Relaxed structures from a DFT study of CCO adsorbed on Ru(0001) precovered with 13.8 O per nm²

They can include metastable forms and reference structures, such as a clean host or a free molecule. Learned potentials proposed many of the starting structures, and made any amorphous part.

A slab (C2O15Ru64), relaxed in rev-vdW-DF2 with the first 32 atoms held:
81
Lattice="10.8425 0 0 -5.4212 9.3898 0 0 0 22.5" pbc="T T F"
Ru 0 1.565 6
Ru 2.711 1.565 6
Ru 5.421 1.565 6
Ru 8.132 1.565 6
Ru -1.355 3.912 6
Ru 1.355 3.912 6
Ru 4.066 3.912 6
Ru 6.777 3.912 6
Ru -2.711 6.26 6
Ru 0 6.26 6
Ru 2.711 6.26 6
Ru 5.421 6.26 6
Ru -4.066 8.607 6
Ru -1.355 8.607 6
Ru 1.355 8.607 6
Ru 4.066 8.607 6
Ru 1.355 0.783 8.138
Ru 4.066 0.783 8.138
Ru 6.777 0.783 8.138
Ru 9.487 0.783 8.138
Ru 0 3.13 8.138
Ru 2.711 3.13 8.138
Ru 5.421 3.13 8.138
Ru 8.132 3.13 8.138
Ru -1.355 5.477 8.138
Ru 1.355 5.477 8.138
Ru 4.066 5.477 8.138
Ru 6.777 5.477 8.138
Ru -2.711 7.825 8.138
Ru 0 7.825 8.138
Ru 2.711 7.825 8.138
Ru 5.421 7.825 8.138
Ru -1.357 3.907 10.248
Ru 1.347 3.909 10.246
Ru -2.717 6.273 10.246
Ru 2.705 6.272 10.243
Ru -1.373 8.61 10.249
Ru 1.363 8.61 10.248
Ru -0.008 1.57 10.265
Ru 2.706 1.568 10.261
Ru 5.416 1.572 10.269
Ru 8.128 1.567 10.262
Ru 4.062 3.911 10.265
Ru 6.77 3.911 10.265
Ru -0.008 6.265 10.289
Ru 5.416 6.263 10.281
Ru -4.064 8.609 10.262
Ru 4.053 8.613 10.262
Ru -1.317 5.503 12.407
Ru 1.313 5.502 12.407
Ru -0.004 7.786 12.404
Ru 1.357 0.791 12.478
Ru 4.062 0.776 12.488
Ru 6.776 0.777 12.489
Ru 9.476 0.792 12.48
Ru 2.698 3.13 12.486
Ru 5.419 3.138 12.487
Ru 8.14 3.129 12.488
Ru -0.002 3.171 12.458
Ru 4.045 5.481 12.503
Ru 6.792 5.481 12.505
Ru -2.689 7.806 12.468
Ru 2.676 7.803 12.468
Ru 5.416 7.833 12.489
O -0.003 1.594 13.668
O 2.702 1.561 13.703
O 5.418 1.562 13.685
O 8.132 1.562 13.707
O 4.047 3.904 13.7
O 6.79 3.903 13.701
O -1.325 3.983 13.673
O 1.322 3.982 13.672
O -2.617 6.254 13.691
O 2.612 6.252 13.692
O -1.314 8.548 13.673
O 1.305 8.547 13.674
O -4.046 8.614 13.685
O 4.035 8.613 13.684
C 5.419 6.266 13.763
C 5.411 6.268 15.101
O 5.403 6.255 16.254

A slab (C2O15Ru64), relaxed in rev-vdW-DF2 with the first 32 atoms held:
81
Lattice="10.8425 0 0 -5.4212 9.3898 0 0 0 22.5" pbc="T T F"
Ru 0 1.565 6
Ru 2.711 1.565 6
Ru 5.421 1.565 6
Ru 8.132 1.565 6
Ru -1.355 3.912 6
Ru 1.355 3.912 6
Ru 4.066 3.912 6
Ru 6.777 3.912 6
Ru -2.711 6.26 6
Ru 0 6.26 6
Ru 2.711 6.26 6
Ru 5.421 6.26 6
Ru -4.066 8.607 6
Ru -1.355 8.607 6
Ru 1.355 8.607 6
Ru 4.066 8.607 6
Ru 1.355 0.783 8.138
Ru 4.066 0.783 8.138
Ru 6.777 0.783 8.138
Ru 9.487 0.783 8.138
Ru 0 3.13 8.138
Ru 2.711 3.13 8.138
Ru 5.421 3.13 8.138
Ru 8.132 3.13 8.138
Ru -1.355 5.477 8.138
Ru 1.355 5.477 8.138
Ru 4.066 5.477 8.138
Ru 6.777 5.477 8.138
Ru -2.711 7.825 8.138
Ru 0 7.825 8.138
Ru 2.711 7.825 8.138
Ru 5.421 7.825 8.138
Ru -1.365 3.911 10.246
Ru 6.771 3.901 10.245
Ru -0.001 6.269 10.248
Ru -4.076 8.611 10.243
Ru -0.006 1.568 10.26
Ru 2.706 1.569 10.268
Ru 5.415 1.569 10.262
Ru 8.126 1.569 10.265
Ru 1.349 3.919 10.268
Ru 4.063 3.912 10.265
Ru -2.719 6.267 10.289
Ru 2.703 6.266 10.26
Ru 5.414 6.27 10.269
Ru -1.356 8.611 10.251
Ru 1.35 8.61 10.267
Ru 4.058 8.611 10.264
Ru -1.388 5.504 12.405
Ru 6.819 5.499 12.421
Ru -2.724 7.785 12.409
Ru 1.354 0.786 12.485
Ru 4.064 0.775 12.49
Ru 6.767 0.789 12.481
Ru 9.484 0.793 12.478
Ru -0.01 3.14 12.484
Ru 2.706 3.132 12.481
Ru 5.421 3.133 12.488
Ru 8.133 3.165 12.457
Ru 1.344 5.487 12.49
Ru 4.069 5.485 12.508
Ru -0.038 7.806 12.463
Ru 2.71 7.823 12.483
Ru 5.444 7.822 12.477
O -0.011 1.569 13.695
O 2.711 1.563 13.691
O 5.423 1.562 13.703
O 8.125 1.591 13.675
O 1.346 3.919 13.687
O 4.062 3.905 13.7
O -1.389 3.987 13.671
O 6.81 3.967 13.676
O -0.08 6.255 13.682
O 2.697 6.272 13.713
C 5.503 6.262 13.746
O -1.408 8.544 13.674
O -4.023 8.576 13.687
O 1.329 8.598 13.67
O 4.074 8.617 13.686
C 5.546 6.27 15.082
O 5.602 6.259 16.235
